Relaxed structures: R-3m RbLaO2(0001) on Fm-3m AgCl(100)

6 cells of RbLaO2(0001) on 5 of AgCl(100), with [11-20] along [011]; the film is strained by +4.5% and +0.6% in the plane and −1.8% along its normal. The learned potential PET-MAD placed the film on the substrate, for up to three pairs of terminations. DFT then relaxed up to 6 Å on each side of the interface, with the rest of the substrate held and the rest of the film rigid, and the same atoms of each slab alone.

The interface (40 Ag, 40 Cl, 18 La, 36 O and 18 Rb atoms), relaxed in r2SCAN+rVV10:
152
Lattice="3.8906 0 0 0 19.4528 0 0 0 56" pbc="T T F"
Cl 0.009 0.025 7.542
Cl 0.009 3.916 7.542
Cl 0.009 7.806 7.542
Cl 0.009 11.697 7.542
Cl 0.009 15.587 7.542
Ag 1.954 1.965 7.752
Ag 1.954 5.856 7.752
Ag 1.954 9.746 7.752
Ag 1.954 13.637 7.752
Ag 1.954 17.527 7.752
Ag 0.022 0.02 10.322
Ag 0.022 3.911 10.322
Ag 0.022 7.801 10.322
Ag 0.022 11.692 10.322
Ag 0.022 15.582 10.322
Cl 1.968 1.969 10.451
Cl 1.968 5.86 10.451
Cl 1.968 9.75 10.451
Cl 1.968 13.641 10.451
Cl 1.968 17.531 10.451
Cl 0 0 13.17
Ag 1.945 1.945 13.17
Cl 0 3.891 13.17
Ag 1.945 5.836 13.17
Cl 0 7.781 13.17
Ag 1.945 9.726 13.17
Cl 0 11.672 13.17
Ag 1.945 13.617 13.17
Cl 0 15.562 13.17
Ag 1.945 17.508 13.17
Ag 0 0 15.921
Cl 1.945 1.945 15.921
Ag 0 3.891 15.921
Cl 1.945 5.836 15.921
Ag 0 7.781 15.921
Cl 1.945 9.726 15.921
Ag 0 11.672 15.921
Cl 1.945 13.617 15.921
Ag 0 15.562 15.921
Cl 1.945 17.508 15.921
Cl 0 0 18.672
Ag 1.945 1.945 18.672
Cl 0 3.891 18.672
Ag 1.945 5.836 18.672
Cl 0 7.781 18.672
Ag 1.945 9.726 18.672
Cl 0 11.672 18.672
Ag 1.945 13.617 18.672
Cl 0 15.562 18.672
Ag 1.945 17.508 18.672
Ag 0 0 21.423
Cl 1.945 1.945 21.423
Ag 0 3.891 21.423
Cl 1.945 5.836 21.423
Ag 0 7.781 21.423
Cl 1.945 9.726 21.423
Ag 0 11.672 21.423
Cl 1.945 13.617 21.423
Ag 0 15.562 21.423
Cl 1.945 17.508 21.423
Ag 1.901 1.818 24.041
Ag 1.919 13.507 24.051
Cl 3.829 3.818 24.224
Cl 3.856 7.666 24.204
Cl 3.827 11.526 24.206
Cl 3.852 15.442 24.212
Cl 3.848 19.34 24.201
Ag 1.899 5.744 24.326
Ag 1.903 9.582 24.315
Ag 1.916 17.387 24.326
Ag 1.795 0.36 26.447
Ag 1.805 3.337 26.399
Ag 1.725 11.915 26.375
Ag 1.68 14.88 26.496
Ag 3.761 7.608 26.994
Cl 1.87 17.347 27.092
Cl 1.829 5.773 27.236
Cl 1.807 9.466 27.186
Cl 3.732 1.847 27.535
Cl 3.629 13.373 27.554
Rb 3.766 4.378 29.785
Rb 3.754 10.807 29.791
Rb 3.782 17.319 29.79
O 1.818 3.214 31.624
O 1.815 9.685 31.629
O 1.821 16.168 31.638
O 3.762 6.239 31.816
O 3.762 12.705 31.84
O 3.764 19.197 31.838
La 3.763 1.989 32.67
La 3.761 8.472 32.686
La 3.762 14.953 32.681
La 1.817 5.243 32.897
La 1.815 11.726 32.903
La 1.82 18.209 32.904
O 1.818 0.979 33.928
O 1.817 7.455 33.936
O 1.817 13.94 33.937
O 3.762 4.079 34.022
O 3.761 10.554 34.034
O 3.764 17.042 34.032
Rb 1.817 3.06 35.981
Rb 3.762 6.302 35.981
Rb 1.817 9.544 35.981
Rb 3.762 12.786 35.981
Rb 1.817 16.028 35.981
Rb 3.762 19.27 35.981
O 3.762 1.979 38.018
O 1.817 5.221 38.018
O 3.762 8.463 38.018
O 1.817 11.705 38.018
O 3.762 14.947 38.018
O 1.817 18.19 38.018
La 1.817 0.898 39.169
La 3.762 4.14 39.169
La 1.817 7.382 39.169
La 3.762 10.625 39.169
La 1.817 13.867 39.169
La 3.762 17.109 39.169
O 1.818 3.058 40.321
O 3.763 6.301 40.321
O 1.818 9.543 40.321
O 3.763 12.785 40.321
O 1.818 16.027 40.321
O 3.763 19.269 40.321
Rb 3.762 1.979 42.357
Rb 1.817 5.221 42.357
Rb 3.762 8.463 42.357
Rb 1.817 11.705 42.357
Rb 3.762 14.947 42.357
Rb 1.817 18.19 42.357
O 3.764 4.207 44.319
O 3.764 10.692 44.319
O 3.764 17.176 44.319
O 1.822 0.832 44.399
O 1.822 7.316 44.399
O 1.822 13.801 44.399
La 1.817 3.052 45.433
La 1.817 9.537 45.433
La 1.817 16.021 45.433
La 3.758 6.317 45.63
La 3.758 12.801 45.63
La 3.758 19.285 45.63
O 3.769 2.058 46.544
O 3.769 8.543 46.544
O 3.769 15.027 46.544
O 1.823 5.097 46.746
O 1.823 11.581 46.746
O 1.823 18.066 46.746
Rb 3.77 3.962 48.481
Rb 3.77 10.447 48.481
Rb 3.77 16.931 48.481

The strained slab of R-3m RbLaO2(0001) alone (18 La, 36 O and 18 Rb atoms), relaxed in r2SCAN+rVV10:
72
Lattice="3.8906 0 0 0 19.4528 0 0 0 32" pbc="T T F"
Rb 3.76 4.356 6.734
Rb 3.76 10.841 6.734
Rb 3.76 17.325 6.734
O 1.815 3.249 8.378
O 1.815 9.733 8.378
O 1.815 16.217 8.378
O 3.76 6.248 8.614
O 3.76 12.732 8.614
O 3.76 19.217 8.614
La 3.759 2.002 9.523
La 3.759 8.486 9.523
La 3.759 14.971 9.523
La 1.814 5.269 9.739
La 1.814 11.753 9.739
La 1.814 18.237 9.739
O 1.815 1.02 10.733
O 1.815 7.504 10.733
O 1.815 13.988 10.733
O 3.76 4.105 10.829
O 3.76 10.589 10.829
O 3.76 17.074 10.829
Rb 1.816 3.098 12.814
Rb 3.761 6.34 12.814
Rb 1.816 9.582 12.814
Rb 3.761 12.824 12.814
Rb 1.816 16.067 12.814
Rb 3.761 19.309 12.814
O 3.761 2.017 14.85
O 1.816 5.259 14.85
O 3.761 8.501 14.85
O 1.816 11.744 14.85
O 3.761 14.986 14.85
O 1.816 18.228 14.85
La 1.816 0.937 16.002
La 3.761 4.179 16.002
La 1.816 7.421 16.002
La 3.761 10.663 16.002
La 1.816 13.905 16.002
La 3.761 17.147 16.002
O 1.817 3.097 17.153
O 3.762 6.339 17.153
O 1.817 9.581 17.153
O 3.762 12.823 17.153
O 1.817 16.065 17.153
O 3.762 19.307 17.153
Rb 3.761 2.017 19.19
Rb 1.816 5.259 19.19
Rb 3.761 8.502 19.19
Rb 1.816 11.744 19.19
Rb 3.761 14.986 19.19
Rb 1.816 18.228 19.19
O 1.821 0.871 21.231
O 3.763 4.246 21.151
O 1.821 7.355 21.231
O 3.763 10.73 21.151
O 1.821 13.839 21.231
O 3.763 17.214 21.151
La 1.816 3.091 22.265
La 1.816 9.575 22.265
La 1.816 16.059 22.265
La 3.757 6.355 22.462
La 3.757 12.84 22.462
La 3.757 19.324 22.462
O 3.768 2.097 23.376
O 3.768 8.581 23.376
O 3.768 15.065 23.376
O 1.822 5.135 23.579
O 1.822 11.62 23.579
O 1.822 18.104 23.579
Rb 3.769 4 25.314
Rb 3.769 10.485 25.314
Rb 3.769 16.969 25.314
